Relaxed crystal structures

La2CuO4 (I4/mmm), relaxed in HSE06:
{"group": "I4/mmm", "cell": {"a": 3.994, "c": 12.551}, "sites": [["La", "4e", 0, 0, 0.3513], ["Cu", "2a", 0, 0, 0], ["O", "4c", 0, 0.5, 0], ["O", "4d", 0, 0.5, 0.25]]}

Ba2TcO4 (I4/mmm), relaxed in HSE06:
{"group": "I4/mmm", "cell": {"a": 4.015, "c": 13.37}, "sites": [["Ba", "4e", 0, 0, 0.3547], ["Tc", "2a", 0, 0, 0], ["O", "4c", 0, 0.5, 0], ["O", "4e", 0, 0, 0.1523]]}

BaCo2O4 (Cmc21), relaxed in HSE06:
{"group": "Cmc2_1", "cell": {"a": 8.448, "b": 19.071, "c": 5.276}, "sites": [["Ba", "4a", 0, 0.1309, 0.25], ["Ba", "4a", 0, 0.6182, 0.2129], ["Co", "8b", 0.2813, 0.0439, 0.7214], ["Co", "8b", 0.293, 0.2105, 0.7314], ["O", "8b", 0.2298, 0.0383, 0.376], ["O", "8b", 0.2037, 0.1272, 0.8367], ["O", "8b", 0.2799, 0.2089, 0.3813], ["O", "4a", 0, 0.4483, 0.2492], ["O", "4a", 0, 0.2816, 0.3277]]}

Sr2ReO4 (I4/mmm), relaxed in HSE06:
{"group": "I4/mmm", "cell": {"a": 3.937, "c": 12.66}, "sites": [["Sr", "4e", 0, 0, 0.3532], ["Re", "2a", 0, 0, 0], ["O", "4c", 0, 0.5, 0], ["O", "4e", 0, 0, 0.1621]]}

Ca2ReO4 (Pbca), relaxed in HSE06:
{"group": "Pbca", "cell": {"a": 5.475, "b": 5.542, "c": 11.912}, "sites": [["Ca", "8c", 0.0131, 0.0472, 0.3485], ["Re", "4a", 0, 0, 0], ["O", "8c", 0.2037, 0.2948, 0.0271], ["O", "8c", 0.9275, 0.9716, 0.1666]]}

La2AgO4 (I4/mmm), relaxed in HSE06:
{"group": "I4/mmm", "cell": {"a": 4.146, "c": 12.363}, "sites": [["La", "4e", 0, 0, 0.3486], ["Ag", "2a", 0, 0, 0], ["O", "4c", 0, 0.5, 0], ["O", "4d", 0, 0.5, 0.25]]}

Na2IrO4 (Pbca), relaxed in HSE06:
{"group": "Pbca", "cell": {"a": 5.242, "b": 5.222, "c": 12.346}, "sites": [["Na", "8c", 0.0052, 0.026, 0.3347], ["Ir", "4a", 0, 0, 0], ["O", "8c", 0.1789, 0.3201, 0.0219], ["O", "8c", 0.9501, 0.9873, 0.1495]]}

Sr2ReO4 (I4/m), relaxed in HSE06:
{"group": "I4/m", "cell": {"a": 8.585, "c": 6.524}, "sites": [["Sr", "8h", 0.2223, 0.3427, 0], ["Re", "4e", 0, 0, 0.1757], ["O", "16i", 0.056, 0.2078, 0.2538]]}

Sr2ReO4 (P4/n), relaxed in HSE06:
{"group": "P4/n", "origin": 2, "cell": {"a": 8.437, "c": 6.609}, "sites": [["Sr", "8g", 0.922, 0.0574, 0.2481], ["Re", "2c", 0.25, 0.25, 0.1411], ["Re", "2c", 0.25, 0.25, 0.4857], ["O", "8g", 0.0344, 0.3062, 0.0817], ["O", "8g", 0.0381, 0.1907, 0.555]]}
